Relaxed crystal structures

MnTa2O6 (P42/mnm), relaxed in r2SCAN+rVV10:
{"group": "P4_2/mnm", "cell": {"a": 4.754, "c": 9.283}, "sites": [["Mn", "2a", 0, 0, 0], ["Ta", "4e", 0, 0, 0.3327], ["O", "4f", 0.313, 0.313, 0], ["O", "8j", 0.2939, 0.2939, 0.3199]]}

MnTaO4 (P-1), relaxed in r2SCAN+rVV10:
{"group": "P-1", "cell": {"a": 4.637, "b": 5.676, "c": 4.978, "alpha": 92.85, "beta": 91.53, "gamma": 86.21}, "sites": [["Mn", "2i", 0.5004, 0.6557, 0.2465], ["Ta", "2i", 0.0106, 0.1699, 0.253], ["O", "2i", 0.2687, 0.3692, 0.4366], ["O", "2i", 0.2271, 0.8796, 0.4197], ["O", "2i", 0.7265, 0.3885, 0.0809], ["O", "2i", 0.778, 0.8958, 0.0687]]}

MnSnO4 (I41md), relaxed in r2SCAN+rVV10:
{"group": "I4_1md", "cell": {"a": 6.454, "c": 6.096}, "sites": [["Mn", "4a", 0, 0, 0], ["Sn", "4a", 0, 0, 0.497], ["O", "8b", 0, 0.3026, 0.0124], ["O", "8b", 0, 0.3101, 0.4799]]}

MnSnO4 (P2/c), relaxed in r2SCAN+rVV10:
{"group": "P2/c", "cell": {"a": 4.513, "b": 5.518, "c": 4.99, "beta": 87.49}, "sites": [["Mn", "2f", 0.5, 0.6454, 0.25], ["Sn", "2e", 0, 0.1713, 0.25], ["O", "4g", 0.2444, 0.121, 0.9041], ["O", "4g", 0.279, 0.4005, 0.4384]]}

MnHfO4 (P2/c), relaxed in r2SCAN+rVV10:
{"group": "P2/c", "cell": {"a": 4.737, "b": 5.159, "c": 5.003, "beta": 81.39}, "sites": [["Mn", "2f", 0.5, 0.665, 0.25], ["Hf", "2e", 0, 0.2189, 0.25], ["O", "4g", 0.2424, 0.0931, 0.9006], ["O", "4g", 0.2671, 0.4205, 0.483]]}

MnWO5 (P-1), relaxed in r2SCAN+rVV10:
{"group": "P-1", "cell": {"a": 6.564, "b": 4.632, "c": 5.188, "alpha": 90.15, "beta": 102.27, "gamma": 69.73}, "sites": [["Mn", "2i", 0.3074, 0.0969, 0.2915], ["W", "2i", 0.2554, 0.6184, 0.7843], ["O", "2i", 0.0158, 0.0914, 0.2547], ["O", "2i", 0.2202, 0.4507, 0.4717], ["O", "2i", 0.2106, 0.3264, 0.9745], ["O", "2i", 0.4063, 0.8759, 0.6325], ["O", "2i", 0.4059, 0.7255, 0.1249]]}

MnSnO4 (Pnc2), relaxed in r2SCAN+rVV10:
{"group": "Pnc2", "cell": {"a": 5.013, "b": 4.527, "c": 5.499}, "sites": [["Mn", "2a", 0, 0, 0.15], ["Sn", "2b", 0.5, 0, 0.8288], ["O", "4c", 0.156, 0.256, 0.3906], ["O", "4c", 0.6864, 0.286, 0.6116]]}

MnSnO3 (R-3), relaxed in r2SCAN+rVV10:
{"group": "R-3", "cell": {"a": 5.361, "c": 14.362}, "sites": [["Mn", "6c", 0, 0, 0.3635], ["Sn", "6c", 0, 0, 0.1508], ["O", "18f", 0.3082, 0.0158, 0.2467]]}
